Relaxed surfaces of MoOs8Ir (Amm2)

Miller indices refer to the conventional cell with roughly a = 4.3 Å, b = 13.7 Å, c = 4.8 Å. A slab's termination, or an adsorbate's site, needn't be the most stable one. Unless it was free, the lattice is the bulk crystal's, which may come from another functional.

A (100) slab (3 Ir, 3 Mo and 24 Os atoms), relaxed in r2SCAN with the first 10 atoms held:
30
Lattice="4.7486 0 0 2.3743 6.8754 0 0 0 25.4216" pbc="T T F"
Ir 3.146 0 11.627
Os 0.8 1.402 11.627
Os 3.163 2.73 11.627
Os 5.537 4.145 11.627
Os 3.175 5.473 11.627
Mo 0.008 0 13.795
Os 2.384 1.386 13.795
Os 4.738 2.779 13.795
Os 2.364 4.097 13.795
Os 4.758 5.489 13.795
Ir 3.169 0 7.332
Os 0.788 1.387 7.386
Os 3.171 2.728 7.398
Os 5.545 4.147 7.398
Os 3.162 5.488 7.386
Mo 0.009 0 9.451
Os 2.386 1.375 9.451
Os 4.738 2.772 9.46
Os 2.364 4.103 9.46
Os 4.76 5.5 9.451
Ir 3.152 0 15.976
Os 0.791 1.389 15.97
Os 3.166 2.739 15.957
Os 5.541 4.136 15.957
Os 3.165 5.486 15.97
Os 2.367 1.43 18.049
Os 4.751 2.807 18.047
Os 2.376 4.068 18.047
Os 4.741 5.445 18.049
Mo 0.009 0 18.064

A (051) slab (5 Ir, 5 Mo and 40 Os atoms), relaxed in r2SCAN with the first 20 atoms held:
50
Lattice="4.3366 0 0 0 13.7188 0 0 0 24.9313" pbc="T T F"
Os 0 2.759 10.497
Mo 0 5.508 10.486
Os 0 8.258 10.477
Os 0 10.993 10.453
Os 0 13.709 10.502
Os 2.168 11.005 12.05
Os 2.168 2.76 12.05
Os 2.168 5.49 12.097
Ir 2.168 8.223 12.059
Os 2.168 13.715 12.085
Os 0 1.384 12.832
Os 0 4.099 12.882
Os 0 6.869 12.877
Mo 0 9.617 12.866
Os 0 12.367 12.857
Os 2.168 1.395 14.43
Os 2.168 6.869 14.43
Ir 2.168 12.332 14.439
Os 2.168 4.106 14.465
Os 2.168 9.599 14.477
Os 2.168 2.775 7.42
Os 2.168 8.242 7.446
Ir 2.168 13.712 7.414
Os 2.168 5.532 7.457
Os 2.168 10.984 7.479
Mo 0 1.38 8.117
Os 0 4.146 8.106
Os 0 6.851 8.086
Os 0 9.612 8.117
Os 0 12.327 8.096
Os 2.168 1.371 9.718
Ir 2.168 4.118 9.696
Os 2.168 6.894 9.689
Os 2.168 9.594 9.706
Os 2.168 12.387 9.691
Mo 0 0.013 15.243
Os 0 5.486 15.222
Os 0 8.2 15.246
Os 0 2.776 15.258
Os 0 10.981 15.252
Os 2.168 0.015 16.849
Ir 2.168 2.74 16.834
Os 2.168 5.509 16.788
Os 2.168 8.238 16.819
Os 2.168 10.982 16.797
Os 0 1.3 17.499
Mo 0 4.14 17.535
Os 0 6.91 17.496
Os 0 9.587 17.485
Os 0 12.337 17.498

A (001) slab (5 Ir, 5 Mo and 40 Os atoms), relaxed in r2SCAN with the first 20 atoms held:
50
Lattice="4.3366 0 0 0 13.7507 0 0 0 24.8878" pbc="T T F"
Ir 2.168 0 10.447
Os 2.168 2.73 10.463
Os 2.168 5.473 10.475
Os 2.168 8.278 10.475
Os 2.168 11.02 10.463
Os 0 2.779 12.039
Os 0 10.972 12.039
Mo 0 0 12.057
Os 0 5.489 12.059
Os 0 8.262 12.059
Os 2.168 1.402 12.849
Os 2.168 4.145 12.838
Ir 2.168 6.875 12.821
Os 2.168 9.606 12.838
Os 2.168 12.348 12.849
Os 0 1.386 14.433
Os 0 4.097 14.413
Mo 0 6.875 14.432
Os 0 9.654 14.413
Os 0 12.364 14.433
Mo 0 0 7.377
Os 0 2.818 7.422
Os 0 5.465 7.43
Os 0 8.286 7.43
Os 0 10.933 7.422
Ir 2.168 6.875 8.05
Os 2.168 1.389 8.117
Os 2.168 4.141 8.106
Os 2.168 9.61 8.106
Os 2.168 12.361 8.117
Os 0 1.379 9.66
Os 0 4.087 9.677
Mo 0 6.875 9.67
Os 0 9.663 9.677
Os 0 12.372 9.66
Ir 2.168 0 15.186
Os 2.168 2.742 15.215
Os 2.168 5.469 15.208
Os 2.168 8.282 15.208
Os 2.168 11.009 15.215
Mo 0 0 16.774
Os 0 2.768 16.787
Os 0 5.486 16.817
Os 0 8.265 16.817
Os 0 10.983 16.787
Os 2.168 4.153 17.448
Ir 2.168 6.875 17.432
Os 2.168 9.598 17.448
Os 2.168 1.413 17.484
Os 2.168 12.338 17.484

A (102) slab (5 Ir, 5 Mo and 40 Os atoms), relaxed in r2SCAN with the first 10 atoms held:
50
Lattice="8.4684 0 0 2.6955 8.028 0 0 0 23.2832" pbc="T T F"
Os 6.444 0.413 11.48
Os 8.721 2.051 11.48
Os 2.476 3.657 11.47
Ir 4.688 5.257 11.455
Os 6.909 6.845 11.47
Os 3.989 1.47 11.81
Mo 6.25 3.085 11.827
Os 8.501 4.714 11.81
Os 2.238 6.289 11.828
Os 4.49 7.908 11.828
Os 2.883 0.683 7.433
Os 5.109 2.296 7.42
Os 7.361 3.916 7.42
Os 9.599 5.512 7.433
Ir 3.339 7.134 7.396
Mo 4.897 4.966 7.649
Os 6.704 0.094 7.686
Os 8.941 1.703 7.686
Os 2.677 3.286 7.692
Os 7.197 6.536 7.692
Os 4.691 0.567 9.377
Ir 6.901 2.18 9.371
Os 9.133 3.762 9.377
Os 2.899 5.344 9.376
Os 5.175 6.98 9.376
Mo 8.46 0.011 9.715
Os 2.243 1.627 9.703
Os 4.464 3.211 9.696
Os 6.7 4.818 9.696
Os 8.907 6.419 9.703
Ir 8.234 0.327 13.572
Os 2.002 1.898 13.581
Os 4.227 3.5 13.575
Os 6.5 5.135 13.575
Os 8.727 6.734 13.581
Os 5.803 1.347 13.94
Os 8.04 2.955 13.94
Os 1.774 4.552 13.899
Mo 4.023 6.182 13.927
Os 6.284 7.795 13.899
Os 1.571 0.209 15.585
Os 3.804 1.817 15.591
Ir 5.983 3.456 15.593
Os 8.23 5.001 15.591
Os 10.466 6.605 15.585
Mo 7.57 1.249 15.937
Os 1.383 2.839 15.858
Os 3.576 4.442 15.882
Os 5.815 6.052 15.882
Os 8.032 7.62 15.858
